Relaxed structures: amorphous SiO2/HfO2 with an oxide layer of 50% Ca and 50% Ge

Each slab has the added oxide between SiO2 below and HfO2 above. Learned potentials melted, quenched and relaxed it. DFT then relaxed only its middle, for up to 12 steps.

A slab (Ca4Ge4Hf24O108Si24), relaxed in r2SCAN:
164
Lattice="10.5 0 0 0 10.5 0 0 0 29" pbc="T T F"
O 3.771 7.743 5.303
O 9.585 5.311 5.407
O 9.465 2.635 5.53
O 9.933 0.17 5.581
O 1.26 6.575 5.58
O 5.697 9.625 5.584
O 1.648 9.165 5.681
O 7.476 1.032 5.944
Si 2.315 7.725 6
O 9.752 8.157 5.96
Si 10.224 6.617 6.145
O 6.062 6.858 6.074
Si 5.131 8.196 6.09
Si 9.016 1.282 6.298
O 4.958 1.707 6.28
Si 9.757 3.975 6.335
Si 0.182 9.459 6.297
Si 6.038 0.501 6.407
O 5.662 4.224 6.649
O 0.708 3.971 7.052
Si 4.71 3.021 7.219
O 3.136 3.356 7.246
Si 5.891 5.716 7.248
O 8.655 4.036 7.524
O 2.402 7.455 7.61
O 9.818 6.382 7.716
O 4.741 8.423 7.661
O 9.345 1.273 7.918
O 0.458 9.829 7.873
O 6.136 0.165 7.966
Si 1.774 3.389 8.117
O 4.539 5.926 8.14
O 7.151 5.95 8.237
Si 8.667 5.42 8.357
Si 3.788 7.325 8.416
O 1.317 1.88 8.548
Si 0.189 0.711 8.707
O 5.104 2.772 8.763
Si 5.419 1.107 9.157
O 2.024 4.258 9.407
O 4.071 0.291 9.67
O 9.082 5.208 9.899
O 3.522 7.983 9.882
O 10.411 0.459 10.234
O 6.45 1.038 10.456
Si 3.917 9.399 10.578
O 5.481 9.13 11.011
O 8.193 9.683 11.112
Ca 2.932 3.642 11.242
O 0.06 3.507 11.39
Si 9.564 4.852 11.392
Si 6.663 10.153 11.351
Si 9.633 10.335 11.481
O 2.826 9.726 11.76
O 5.072 3.231 12.149
O 10.453 6.055 12.057
O 0.126 9.246 12.076
O 8.347 4.482 12.341
Ca 7.235 2.518 12.4
O 9.387 1.139 12.456
Si 1.606 9.17 12.741
O 1.769 1.956 12.832
Ge 0.085 2.446 12.772
O 6.535 0.065 12.913
O 2.371 5.05 12.878
O 1.904 7.624 12.942
Si 1.216 6.16 13.073
O 5.303 5.638 13.247
Si 5.257 4.01 13.551
O 5.068 8.423 13.73
O 1.469 10.05 14.128
O 9.886 3.096 14.241
Si 5.643 9.888 14.163
O 6.62 3.575 14.29
Si 5.329 6.89 14.313
O 4.474 0.472 14.393
Hf 2.871 1.591 14.505
O 3.963 3.479 14.491
Ca 8.375 5.031 14.621
O 0.886 5.909 14.648
O 6.862 6.98 14.889
Hf 2.67 5.038 15.141
O 4.095 6.456 15.267
O 9.864 9.098 15.38
O 6.616 9.779 15.439
O 1.736 3.048 15.455
Si 0.606 10.121 15.733
Ge 0.076 2.761 15.915
O 10.091 1.018 15.951
Hf 8.061 8.333 16.011
O 2.107 0.513 16.075
O 9.037 6.627 16.339
O 9.803 4.067 16.724
O 2.535 4.989 17.073
Ca 6.068 0.476 17.528
O 0.705 9.715 17.514
O 8.179 9.652 17.642
O 6.938 7.514 17.712
O 4.109 1.896 17.793
O 4.131 9.745 17.767
O 8.016 1.886 17.898
O 0.793 1.943 17.958
Hf 9.608 5.757 17.973
Hf 2.621 0.529 18.08
Hf 9.58 0.614 18.203
O 0.983 6.739 18.161
O 4.281 6.889 18.194
Ge 6.069 6.088 18.437
O 7.638 5.062 18.487
Ge 2.676 5.971 18.503
O 5.208 4.568 18.556
Hf 4.307 3.064 19.375
Hf 7.936 3.173 19.387
Hf 0.756 8.42 19.392
Hf 4.301 8.6 19.395
Hf 7.746 8.573 19.419
Hf 0.926 3.171 19.533
O 9.835 4.321 19.451
O 2.552 4.445 19.53
O 2.412 9.618 19.593
O 6.075 9.637 19.574
O 9.412 7.139 19.653
O 9.633 9.69 19.682
O 2.577 1.82 19.901
O 9.579 1.855 19.924
O 6.122 2.224 19.87
O 6.147 7.031 19.972
O 2.577 7.14 19.953
O 0.82 3.019 21.558
O 4.326 3.018 21.552
O 7.824 3.019 21.555
O 0.825 8.27 21.568
O 4.327 8.271 21.568
O 7.828 8.273 21.569
O 0.824 0.492 21.755
O 4.325 0.491 21.754
O 7.825 0.492 21.762
O 0.826 5.744 21.756
O 4.326 5.744 21.751
O 7.825 5.747 21.756
Hf 2.575 1.608 22.038
Hf 6.074 1.607 22.04
Hf 9.574 1.61 22.044
Hf 2.576 6.861 22.049
Hf 6.075 6.862 22.048
Hf 9.576 6.862 22.05
Hf 0.824 4.273 23.142
Hf 4.325 4.271 23.136
Hf 7.823 4.271 23.14
Hf 0.825 9.526 23.151
Hf 4.324 9.525 23.151
Hf 7.825 9.524 23.154
O 2.576 2.98 23.507
O 6.073 2.977 23.509
O 9.571 2.979 23.515
O 2.575 8.232 23.522
O 6.076 8.229 23.524
O 9.578 8.232 23.525
O 2.575 0.175 23.572
O 6.071 0.173 23.576
O 9.576 0.175 23.576
O 2.576 5.42 23.569
O 6.072 5.419 23.569
O 9.574 5.42 23.57

A slab (Ca4Ge4Hf24O108Si24), relaxed in r2SCAN:
164
Lattice="10.5 0 0 0 10.5 0 0 0 29" pbc="T T F"
O 0.125 0.099 5.26
O 0.422 7.996 5.318
O 2.744 9.601 5.467
O 8.546 9.056 5.564
O 8.246 1.367 5.685
Si 1.164 9.407 5.726
O 8.871 6.288 5.828
O 7.656 3.997 5.869
Si 9.131 0.048 5.967
Si 9.46 7.758 6.048
O 4.395 0.877 6.417
O 6.388 6.367 6.404
O 4.925 8.612 6.482
Si 7.702 5.45 6.603
Si 7.792 2.586 6.674
Si 3.871 9.848 6.652
O 3.899 6.18 7.125
O 3.931 3.467 7.228
Si 5.206 7.167 7.165
O 6.352 2.299 7.328
O 1.158 9.436 7.338
Si 4.771 2.083 7.46
O 9.299 10.493 7.597
O 9.624 7.905 7.683
O 8.867 2.793 7.886
Si 3.706 4.853 8.06
Si 10.282 9.322 8.144
O 7.91 5.144 8.209
O 3.472 9.816 8.24
O 5.641 7.363 8.73
O 2.251 5.004 8.759
O 4.45 1.598 8.973
Si 8.786 3.986 8.996
O 10.261 4.533 9.184
O 4.672 4.69 9.322
Si 3.938 0.135 9.496
O 0.218 9.575 9.671
Si 1.167 4.738 9.895
Si 5.73 8.234 10.097
O 5.081 9.728 10.168
O 2.627 0.367 10.368
O 8.239 3.463 10.421
O 7.25 8.523 10.61
O 1.605 3.375 10.728
Si 1.225 10.151 10.799
O 0.971 6.021 10.887
Ca 4.198 3.522 11.09
O 5.024 7.347 11.279
O 0.479 0.917 11.486
O 6.579 5.003 11.511
O 9.522 7.911 11.533
O 1.703 8.865 11.666
Si 8.022 4.299 11.79
Si 10.328 6.545 11.92
Si 1.124 2.345 11.963
O 9.215 5.372 12.011
Si 8.069 8.415 12.008
Ge 6.033 6.424 12.342
O 2.516 2.017 12.732
O 0.045 3.092 12.86
O 5.106 2.846 13.024
O 7.399 7.27 12.951
O 7.987 9.678 13.023
Si 1.776 8.193 13.134
O 7.902 3.441 13.159
O 2.994 4.608 13.202
O 0.619 7.042 13.257
O 3.114 7.341 13.486
O 5.253 5.906 13.779
Si 3.637 5.877 13.924
O 1.64 9.451 14.113
Ge 6.354 2.797 14.225
O 7.09 1.194 14.389
Hf 3.1 2.844 14.422
Si 7.474 10.155 14.497
Hf 9.632 3.532 14.57
O 9.728 5.365 15.01
O 1.291 3.508 15.325
O 6.254 9.388 15.258
O 2.224 1.167 15.531
O 4.913 2.702 15.479
O 3.499 5.512 15.513
Si 2.204 10.031 15.518
O 7.328 3.514 15.586
O 8.71 10.012 15.574
O 3.679 9.381 15.72
O 9.779 1.862 15.801
Ca 1.118 5.581 16.378
Ca 8.11 5.516 16.521
Si 8.97 0.721 16.601
O 1.255 9.347 16.625
Ge 5.132 9.799 16.556
Ge 4.603 5.854 16.918
O 6.182 6.637 16.934
Hf 0.908 2.423 17.15
O 4.874 0.848 17.336
Hf 6.052 2.683 17.311
O 9.87 4.029 17.354
O 7.718 1.112 17.571
O 3.385 6.884 17.602
O 4.809 4.31 17.666
O 10.056 0.471 17.832
O 2.089 3.936 17.757
O 8.751 7.396 18.06
O 5.423 8.954 18.076
O 2.209 0.993 18.221
O 7.324 4.039 18.271
Hf 1.23 9.71 18.55
Hf 6.817 7.662 18.755
O 1.292 7.699 18.92
O 5.417 2.255 19.26
O 0.214 2.682 19.299
Hf 9.035 4.015 19.291
Hf 3.911 0.996 19.36
Hf 3.455 7.468 19.469
Hf 8.778 0.463 19.561
Hf 1.666 4.073 19.639
O 0.108 5.42 19.643
O 5.335 6.696 19.58
Hf 9.894 7.316 19.693
O 2.991 9.507 19.848
O 10.222 9.483 19.85
Ca 5.524 4.426 19.893
O 7.626 9.349 19.938
O 8.18 2.293 20.144
O 8.074 5.975 20.093
O 2.857 2.488 20.179
O 2.797 5.728 20.156
O 4.069 0.611 21.736
O 9.322 0.613 21.748
O 4.07 4.118 21.741
O 9.321 4.115 21.749
O 4.069 7.611 21.738
O 9.322 7.609 21.748
O 1.543 0.611 21.934
O 6.794 0.612 21.938
O 1.54 4.115 21.928
O 6.795 4.113 21.938
O 1.539 7.609 21.934
O 6.794 7.613 21.94
Hf 2.659 2.364 22.216
Hf 7.912 2.362 22.228
Hf 2.66 5.862 22.221
Hf 7.912 5.864 22.232
Hf 2.658 9.36 22.218
Hf 7.91 9.363 22.23
Hf 0.077 0.611 23.329
Hf 5.32 0.611 23.322
Hf 0.078 4.112 23.329
Hf 5.324 4.113 23.326
Hf 0.075 7.61 23.332
Hf 5.319 7.612 23.326
O 1.224 2.365 23.745
O 4.027 2.363 23.69
O 6.468 2.362 23.75
O 9.281 2.362 23.703
O 4.026 5.871 23.699
O 9.279 5.868 23.708
O 4.026 9.364 23.691
O 9.283 9.364 23.701
O 1.224 5.857 23.752
O 6.467 5.861 23.754
O 1.225 9.359 23.751
O 6.468 9.363 23.754

A slab (Ca4Ge4Hf24O108Si24), relaxed in r2SCAN:
164
Lattice="10.5 0 0 0 10.5 0 0 0 29" pbc="T T F"
O 7.008 1.477 5.34
O 7.602 4.289 5.373
O 7.91 9.407 5.426
O 3.692 1.853 5.541
O 3.615 4.779 5.641
O 8.846 6.849 5.599
O 2.352 7.379 5.716
O 5.194 10.15 5.745
O 0.074 8.82 5.949
O 2.514 9.981 6.043
Si 6.789 10.482 5.985
Si 7.038 2.917 6.11
Si 7.943 5.652 6.246
Si 9.007 8.393 6.152
Si 3.836 0.393 6.295
Si 3.943 3.288 6.295
Si 1.629 8.667 6.437
Si 2.973 6.073 6.464
O 6.534 6.389 6.558
O 5.534 3.272 6.651
O 1.665 5.462 7.215
O 8.116 2.613 7.276
O 2.869 3.189 7.525
O 4.109 6.675 7.47
O 8.678 5.124 7.61
O 6.96 10.434 7.606
O 8.649 8.45 7.75
O 0.127 3.354 7.829
O 3.984 0.674 7.9
Si 5.672 6.67 7.889
Si 1.584 4.051 7.993
Si 9.042 3.619 8.124
O 1.655 8.47 8.063
Si 7.398 9.168 8.526
O 6.181 8.06 8.585
O 5.913 5.393 8.857
Si 3.296 0.647 9.376
O 2.002 1.625 9.593
O 1.709 4.213 9.61
Si 1.623 8.665 9.635
O 8.826 3.351 9.682
O 2.816 9.704 9.903
O 0.177 9.212 10.107
O 7.967 9.362 10.061
O 2.063 7.248 10.269
Si 5.429 5.645 10.428
O 4.402 1.064 10.475
O 3.896 5.065 10.496
Si 1.78 2.917 10.584
O 9.297 0.956 10.731
Si 9.375 9.858 10.833
O 4.766 7.199 10.877
Si 9.293 2.553 11.03
Si 3.251 6.484 11.042
O 0.368 2.915 11.373
O 6.508 5.404 11.54
O 2.968 2.852 11.695
Si 3.938 1.567 11.949
O 8.439 3.114 12.226
Ca 6.775 7.794 12.28
O 9.454 9.402 12.389
O 2.676 6.244 12.502
O 8.924 6.911 12.581
O 5.354 1.822 12.694
O 3.121 0.535 12.905
Ca 6.447 3.794 13.147
Ca 9.46 4.81 13.222
O 6.344 9.798 13.16
Si 9.702 8.07 13.346
O 0.795 7.704 13.577
Si 6.065 0.72 13.77
Si 1.861 6.509 13.871
O 4.622 4.357 14.241
O 1.075 5.084 14.201
O 7.249 1.661 14.353
O 7.714 5.254 14.548
Ge 3.195 0.669 14.671
O 9.007 8.313 14.803
O 3.067 6.775 14.937
O 4.952 0.716 15.023
O 2.233 2.022 15.182
O 9.81 2.869 15.257
Ge 3.981 5.32 15.45
O 2.826 9.681 15.416
Hf 1.161 3.622 15.588
Hf 8.242 1.865 16.059
Ge 7.104 5.191 16.119
O 5.505 6.117 16.236
Si 9.156 9.161 16.197
O 0.094 9.892 16.183
O 8.037 10.323 16.207
O 0.801 7.101 16.369
O 6.718 3.508 16.474
O 2.824 4.542 16.543
Hf 1.653 8.881 16.776
Ca 5.634 10.172 17.166
O 0.111 4.309 17.3
O 8.075 5.536 17.578
O 9.065 8.23 17.573
O 6.933 1.473 17.715
O 4.241 1.455 17.829
O 3.675 8.145 17.762
O 6.516 8.25 17.815
O 9.498 1.786 17.927
Hf 10.453 6.472 18.008
Hf 5.541 2.925 18.153
Hf 5.201 6.893 18.211
O 4.816 4.842 18.338
O 2.037 10.245 18.41
Ge 0.006 3.09 18.564
O 1.015 8.041 18.738
O 1.658 2.798 19.062
O 1.327 5.524 19.144
Hf 2.997 1.207 19.336
Hf 7.909 8.471 19.348
Hf 8.053 1.172 19.455
Hf 3.013 4.737 19.458
Hf 2.738 8.512 19.529
O 6.809 10.149 19.494
O 6.911 3.191 19.592
Hf 7.767 5.061 19.599
O 9.235 6.563 19.838
O 6.6 6.651 19.761
O 4.112 2.987 19.938
O 9.452 3.426 19.923
O 3.837 6.674 19.904
O 9.275 10.097 19.941
O 3.995 10.072 20.03
O 2.888 1.371 21.598
O 8.138 1.354 21.598
O 2.889 4.865 21.592
O 8.138 4.855 21.592
O 2.888 8.373 21.595
O 8.138 8.358 21.596
O 0.167 1.365 21.794
O 5.417 1.362 21.791
O 0.167 4.862 21.794
O 5.417 4.862 21.788
O 0.165 8.367 21.795
O 5.417 8.365 21.79
Hf 4.302 3.113 22.077
Hf 9.553 3.112 22.079
Hf 4.305 6.614 22.073
Hf 9.555 6.611 22.079
Hf 4.301 10.114 22.08
Hf 9.551 10.114 22.082
Hf 1.638 1.367 23.185
Hf 6.887 1.357 23.182
Hf 1.643 4.865 23.18
Hf 6.89 4.857 23.178
Hf 1.64 8.368 23.182
Hf 6.888 8.358 23.181
O 2.938 6.617 23.546
O 0.492 3.117 23.61
O 2.936 3.12 23.553
O 5.741 3.111 23.605
O 8.182 3.106 23.55
O 0.498 6.616 23.605
O 5.745 6.611 23.602
O 8.187 6.602 23.551
O 0.491 10.119 23.611
O 2.933 10.119 23.555
O 5.74 10.11 23.608
O 8.182 10.103 23.556

A slab (Ca4Ge4Hf24O108Si24), relaxed in r2SCAN:
164
Lattice="10.5 0 0 0 10.5 0 0 0 29" pbc="T T F"
O 0.666 5.363 5.237
O 9.705 2.914 5.319
O 2.442 7.147 5.607
O 10.183 0.298 5.746
O 4.953 0.424 5.678
O 7.594 1.298 5.757
O 0.193 8.203 5.843
O 2.316 9.972 5.844
Si 9.18 1.547 6.096
Si 10.303 4.247 6.053
O 4.221 5.457 6.085
Si 0.956 6.766 6.06
O 5.508 2.968 6.213
O 4.506 8.368 6.306
Si 0.749 9.684 6.309
Si 6.073 1.426 6.36
O 6.653 5.391 6.351
Si 3.874 9.891 6.38
O 9.153 5.271 6.511
Si 3.725 6.947 6.543
Si 5.353 4.503 6.73
O 0.578 3.699 7.374
Si 7.882 5.614 7.356
O 9.308 1.839 7.694
O 0.909 6.389 7.66
O 6.154 0.969 7.925
O 0.769 9.697 7.943
O 3.804 10.355 7.944
O 7.91 7.113 8.006
O 3.369 6.848 8.139
O 5.13 4.514 8.351
Si 10.492 2.656 8.469
O 7.689 4.542 8.577
O 1.204 1.643 8.847
Si 2.011 6.292 8.845
Si 4.909 0.551 8.894
Si 0.88 0.111 9.297
Si 6.3 4.781 9.446
O 4.278 1.933 9.486
O 2.386 4.83 9.512
O 9.783 3.369 9.688
Si 8.04 6.943 9.66
O 9.335 6.003 10.104
O 6.604 6.248 10.083
O 5.335 10.119 10.146
O 1.552 7.094 10.16
O 2.054 9.998 10.218
O 10.087 0.36 10.309
O 8.182 8.349 10.427
O 5.863 3.837 10.658
Si 4.693 2.738 10.806
Si 9.736 4.546 10.764
Si 2.31 4.639 11.141
O 0.722 4.415 11.444
O 3.378 3.425 11.511
O 0.09 8.302 11.555
Si 5.168 10.493 11.723
O 5.457 1.662 11.788
O 8.566 4.331 11.842
Si 1.402 7.234 11.83
Si 9.043 8.554 11.786
Si 2.201 9.955 11.834
Si 10 0.65 11.939
O 2.677 5.945 12.063
O 3.597 0.186 12.17
O 2.398 8.437 12.404
O 8.893 10.036 12.448
O 1.003 0.327 12.5
O 9.506 2.058 12.5
O 5.965 9.657 12.77
O 8.509 7.503 12.928
O 0.505 6.486 13.123
Ge 8.606 3.382 13.345
Si 9.535 6.54 13.764
Ca 4.744 2.03 13.891
O 7.043 2.941 13.975
Ca 4.199 6.443 14.128
O 8.811 5.13 14.175
O 4.202 4.2 14.728
Ca 7.008 9.252 14.651
O 3.666 0.059 15.047
O 6.313 6.99 15.049
O 9.307 2.732 15.072
O 1.556 3.454 15.062
O 9.556 7.192 15.286
O 6.091 0.954 15.402
O 2.218 7.802 15.395
O 0.86 10.467 15.506
Ge 2.355 9.568 15.7
Ge 3.048 3.812 15.945
Hf 7.304 2.48 16.033
Ge 0.104 3.441 16.049
Hf 7.713 6.071 16.024
Hf 0.759 6.824 16.496
O 7.063 4.343 16.596
O 10.178 5.038 16.599
O 8.384 9.649 16.675
Hf 4.689 0.539 16.829
O 2.482 5.299 16.803
Hf 10.06 0.176 16.966
O 3.578 2.48 16.983
O 0.25 8.634 17.285
O 3.042 9.653 17.332
O 8.636 1.768 17.377
O 0.588 2.344 17.354
O 5.713 9.428 17.469
O 6.048 2.033 17.762
O 7.569 6.928 17.813
Hf 7.533 8.919 18.427
O 1.102 6.651 18.521
O 4.104 7.127 18.45
O 4.497 4.571 18.561
Hf 2.93 5.688 18.746
O 0.39 0.19 18.869
O 4.197 0.639 18.947
Hf 4.412 2.63 19.105
Hf 4.254 9.069 19.055
Hf 7.67 2.02 19.234
Hf 0.599 8.537 19.249
O 7.651 0.167 19.331
Hf 0.704 2.114 19.366
Ca 6.186 6.014 19.378
O 2.397 3.243 19.72
O 9.485 2.947 19.794
O 6.017 8.415 19.839
O 9.233 8.493 19.779
O 6.138 3.234 19.948
O 2.467 8.73 19.938
O 0.699 1.884 21.521
O 4.202 1.881 21.516
O 7.7 1.885 21.515
O 0.708 7.134 21.503
O 4.202 7.133 21.514
O 7.701 7.135 21.506
O 0.707 4.409 21.705
O 4.205 4.409 21.706
O 7.705 4.412 21.704
O 0.705 9.664 21.7
O 4.206 9.66 21.712
O 7.703 9.662 21.707
Hf 2.455 3.293 22
Hf 5.955 3.295 21.995
Hf 9.454 3.297 22
Hf 2.454 8.546 21.991
Hf 5.955 8.547 21.997
Hf 9.454 8.55 21.985
Hf 0.704 0.629 23.101
Hf 4.205 0.632 23.101
Hf 7.705 0.634 23.099
Hf 0.707 5.886 23.089
Hf 4.206 5.88 23.096
Hf 7.706 5.885 23.092
O 2.454 1.926 23.476
O 5.952 1.926 23.47
O 9.448 1.929 23.477
O 2.457 4.735 23.521
O 5.956 4.734 23.52
O 9.456 4.74 23.519
O 2.449 7.178 23.466
O 5.958 7.175 23.469
O 9.456 7.18 23.456
O 2.451 9.983 23.52
O 5.957 9.984 23.528
O 9.457 9.986 23.517

A slab (Ca4Ge4Hf24O108Si24), relaxed in r2SCAN:
164
Lattice="10.5 0 0 0 10.5 0 0 0 29" pbc="T T F"
O 9.567 7.525 5.125
O 6.724 8.22 5.103
O 1.742 6.793 5.58
O 4.538 7.1 5.624
Si 8.147 7.855 5.893
Si 5.357 8.448 6.042
Si 0.199 6.823 6.103
O 7.968 3.675 6.273
O 10.166 5.298 6.353
Si 3.17 6.574 6.353
O 4.016 9.436 6.384
O 6.979 1.038 6.565
O 5.403 3.307 6.553
O 3.407 5.007 6.604
O 7.877 6.436 6.737
O 8.493 9.266 6.675
Si 6.842 2.643 6.901
Si 8.683 5.002 6.959
O 6.141 8.973 7.399
Si 7.304 10.127 7.386
Si 4.506 4.257 7.52
O 0.11 7.643 7.505
O 3.148 7.397 7.757
Si 3.329 9.028 7.832
O 1.824 9.548 8.082
O 5.345 5.358 8.433
O 6.963 2.756 8.511
O 3.683 3.305 8.531
O 8.854 4.557 8.532
Si 0.592 8.653 8.669
O 7.638 0.006 8.913
O 4.172 9.455 9.148
O 9.391 1.949 9.158
Si 8.359 3.169 9.224
O 10.077 9.801 9.152
Si 9.035 0.407 9.658
O 1.894 5.094 9.833
O 1.027 7.672 9.889
Si 3.102 3.948 9.987
Si 5.369 5.761 10.014
O 4.629 7.153 10.311
O 6.939 5.864 10.501
O 9.798 5.865 10.557
Si 0.926 6.199 10.574
Si 4.514 8.75 10.556
O 4.43 4.622 10.698
O 8.213 3.636 10.756
O 2.549 2.797 10.935
Si 8.362 5.235 10.975
O 5.945 9.184 11.156
O 8.9 0.419 11.26
O 3.369 9.194 11.571
O 1.392 6.31 12.122
O 1.743 0.749 12.214
O 0.292 2.987 12.279
Si 1.862 2.379 12.362
O 7.874 7.834 12.367
O 8.485 5.244 12.649
Si 6.62 8.89 12.588
Si 2.491 9.905 12.726
Si 8.525 0.605 12.833
O 1.403 8.778 13.117
O 7.123 10.338 13.102
O 8.316 2.199 13.215
Ge 9.547 3.425 13.414
Si 8.52 6.759 13.379
Si 1.106 7.232 13.443
O 5.661 8.124 13.631
O 2.585 2.902 13.674
O 9.992 7.191 13.719
O 9.596 10.403 13.809
O 3.431 10.261 13.986
O 7.808 6.638 14.81
O 1.602 6.711 14.843
O 9.987 4.115 14.875
O 5.08 5.68 14.982
Ge 6.083 7.056 14.994
Ca 4.469 3.375 15.164
O 1.073 0.594 15.319
Si 10.037 0.058 15.387
Ge 2.827 0.116 15.615
Ca 1.358 2.883 15.687
O 9.167 1.38 15.889
Ca 3.34 6.612 16.131
O 3.396 1.617 16.204
Ca 10.155 6.951 16.24
O 9.883 9.255 16.304
O 5.982 7.988 16.422
O 6.511 3.057 16.494
O 2.88 4.33 16.499
O 2.895 9.131 16.484
O 6.61 0.241 16.6
Ge 7.593 1.641 16.677
Hf 6.58 9.098 17.932
O 8.405 7.778 18.029
O 3.923 7.27 18.12
O 8.331 2.449 18.174
O 1.007 2.682 18.171
O 1.034 7.798 18.154
O 8.238 5.068 18.3
O 0.922 5.189 18.299
Hf 2.704 3.988 18.422
O 4.713 4.723 18.416
O 8.24 10.295 18.442
O 1.162 10.369 18.392
Hf 6.523 3.929 18.456
O 4.718 9.947 18.511
Hf 2.843 8.991 18.565
Hf 9.948 9.135 18.593
Hf 9.897 3.848 18.803
O 3.159 2.283 19.477
O 6.299 7.637 19.53
O 6.226 2.315 19.564
Hf 8.098 6.598 19.746
Hf 1.221 1.27 19.781
Hf 4.583 6.425 19.763
Hf 4.696 0.933 19.877
Hf 8.163 1.151 19.898
Hf 1.104 6.583 19.861
O 9.857 7.713 20.106
O 9.914 2.422 20.18
O 2.805 5.129 20.195
O 6.478 5.16 20.248
O 2.795 7.707 20.215
O 9.874 5.164 20.335
O 2.872 10.412 20.312
O 9.93 10.425 20.293
O 6.488 10.443 20.376
O 1.144 1.065 21.966
O 4.655 1.066 21.964
O 8.149 1.072 21.964
O 1.152 6.314 21.959
O 4.647 6.317 21.961
O 8.148 6.319 21.958
O 1.15 3.785 22.155
O 4.648 3.787 22.151
O 8.149 3.792 22.159
O 1.147 9.037 22.156
O 4.648 9.039 22.16
O 8.148 9.042 22.155
Hf 2.899 4.903 22.442
Hf 6.398 4.906 22.441
Hf 9.9 4.904 22.442
Hf 2.898 10.151 22.447
Hf 6.398 10.157 22.448
Hf 9.898 10.157 22.448
Hf 1.148 2.318 23.549
Hf 4.649 2.32 23.546
Hf 1.147 7.565 23.545
Hf 4.647 7.566 23.547
Hf 8.147 7.569 23.543
Hf 8.148 2.319 23.55
O 2.9 1.023 23.916
O 6.402 1.025 23.924
O 9.896 1.024 23.924
O 2.898 6.27 23.917
O 6.397 6.274 23.916
O 9.9 6.273 23.913
O 2.899 3.465 23.972
O 6.396 3.468 23.97
O 9.899 3.467 23.973
O 2.895 8.713 23.975
O 6.398 8.715 23.973
O 9.896 8.714 23.972

A slab (Ca4Ge4Hf24O108Si24), relaxed in r2SCAN:
164
Lattice="10.5 0 0 0 10.5 0 0 0 29" pbc="T T F"
O 8.241 4.316 5.268
O 5.349 4.508 5.4
O 0.232 5.026 5.387
O 10.277 2.437 5.789
O 2.716 5.594 5.801
O 0.695 7.567 5.857
Si 9.689 3.949 5.973
O 0.072 10.287 6.036
Si 6.854 4.629 6.082
O 8.18 1.117 6.23
Si 1.188 6.043 6.205
O 2.595 9.152 6.216
Si 3.985 4.705 6.326
O 5.634 1.477 6.449
Si 0.996 9.025 6.524
Si 9.772 1.103 6.588
O 3.477 3.138 6.564
O 6.851 6.189 6.592
O 5.046 8.304 7.029
Si 7.044 1.832 7.144
O 6.988 3.467 7.234
Si 4.295 1.884 7.262
Si 3.743 9.258 7.365
Si 5.669 6.847 7.532
O 3.729 0.395 7.579
O 9.613 4.097 7.6
O 4.532 5.652 7.576
O 0.929 5.877 7.816
O 0.747 9.041 8.135
O 9.845 1.242 8.239
O 7.288 1.22 8.64
O 4.702 2.615 8.646
Si 10.188 5.199 8.639
O 3.22 8.6 8.759
O 8.946 6.193 8.923
O 6.398 7.083 8.957
Si 8.687 1.677 9.327
Si 1.743 8.45 9.412
O 8.431 3.271 9.723
Si 7.761 6.84 9.815
O 3.319 4.463 9.856
Si 4.585 3.465 9.974
O 1.91 6.9 10.023
O 5.961 4.267 10.122
O 0.12 4.766 10.145
O 7.923 8.34 10.413
Si 7.438 4.122 10.715
O 1.424 9.315 10.749
O 6.075 0.015 10.758
O 8.942 0.982 10.759
Si 2.767 5.712 10.76
O 7.757 5.688 10.984
O 4.636 2.438 11.237
O 3.515 0.138 11.318
Si 6.866 9.175 11.345
O 4.082 6.226 11.534
Si 4.921 0.852 11.576
Si 0.376 4.465 11.745
O 5.678 8.185 11.808
O 0.027 2.884 11.888
O 1.896 4.963 11.91
Si 2.375 9.732 12.044
Ge 8.989 2.098 12.12
O 7.568 3.232 12.095
Si 4.447 7.456 12.523
O 3.145 8.401 12.614
O 7.686 9.634 12.62
O 5.381 0.945 13.135
O 10.152 5.138 13.063
O 1.753 10.443 13.319
O 8.83 1.294 13.614
Ca 5.414 3.317 14.005
O 7.611 6.676 13.986
O 4.763 6.913 14.015
Hf 7.069 0.228 14.109
O 0.893 3.318 14.543
Si 10.274 4.493 14.593
Ca 0.047 0.238 14.756
O 3.615 2.549 14.944
O 8.752 3.966 14.906
Ge 6.236 6.58 14.939
Ca 3.486 0.205 15.194
Ca 9.304 7.375 15.179
O 6.753 1.964 15.274
O 5.59 9.752 15.255
O 8.056 9.503 15.433
Ge 2.131 2.904 15.738
O 5.911 5.005 15.668
O 0.173 5.539 15.743
O 0.357 8.819 15.859
Ge 8.209 2.697 15.969
O 1.591 1.29 16.25
O 9.465 1.587 16.278
Si 6.698 9.208 16.326
O 6.574 7.58 16.463
O 2.088 3.945 17.157
O 4.173 0.401 17.474
O 7.334 3.171 17.452
O 4.341 6.481 17.585
O 9.47 6.879 17.625
O 6.756 10.237 17.591
Hf 5.633 5.054 17.725
O 4.658 3.313 17.75
Hf 0.254 8.585 17.771
O 10.038 3.43 17.915
Hf 0.513 5.268 17.906
O 9.495 10.243 17.908
Hf 0.288 1.348 17.965
Hf 5.742 1.581 17.999
O 1.6 7.11 18.114
O 1.5 10.029 18.371
O 7.222 5.218 18.974
O 1.967 1.84 19.137
Hf 3.22 0.005 19.183
Hf 3.13 3.44 19.193
Hf 8.511 3.377 19.244
Hf 3.271 6.764 19.192
Hf 8.338 6.908 19.33
Hf 8.126 10.187 19.327
O 7.186 1.566 19.405
O 1.936 5.026 19.401
O 7.15 8.452 19.394
O 3.966 8.644 19.633
O 4.532 1.619 19.713
O 9.698 1.646 19.722
O 4.524 5.074 19.708
O 9.705 5.165 19.701
O 9.732 8.521 19.753
O 3.293 3.364 21.372
O 8.543 3.358 21.372
O 3.292 6.859 21.371
O 8.542 6.861 21.371
O 3.291 10.358 21.37
O 8.541 10.36 21.372
O 0.573 3.359 21.568
O 5.821 3.359 21.569
O 0.57 6.855 21.568
O 5.821 6.861 21.567
O 0.568 10.358 21.568
O 5.822 10.36 21.568
Hf 4.709 1.609 21.852
Hf 9.957 1.609 21.854
Hf 4.707 5.11 21.855
Hf 9.957 5.106 21.855
Hf 4.707 8.61 21.854
Hf 9.956 8.606 21.854
Hf 2.045 3.358 22.958
Hf 7.295 3.359 22.958
Hf 2.044 6.856 22.958
Hf 7.293 6.859 22.957
Hf 2.043 10.357 22.955
Hf 7.295 10.359 22.959
O 3.341 1.61 23.323
O 8.592 1.612 23.329
O 3.341 5.112 23.33
O 8.589 5.11 23.326
O 3.342 8.609 23.328
O 8.592 8.609 23.33
O 0.9 1.609 23.381
O 6.149 1.608 23.383
O 0.898 5.107 23.384
O 6.148 5.111 23.382
O 0.9 8.607 23.378
O 6.15 8.611 23.381
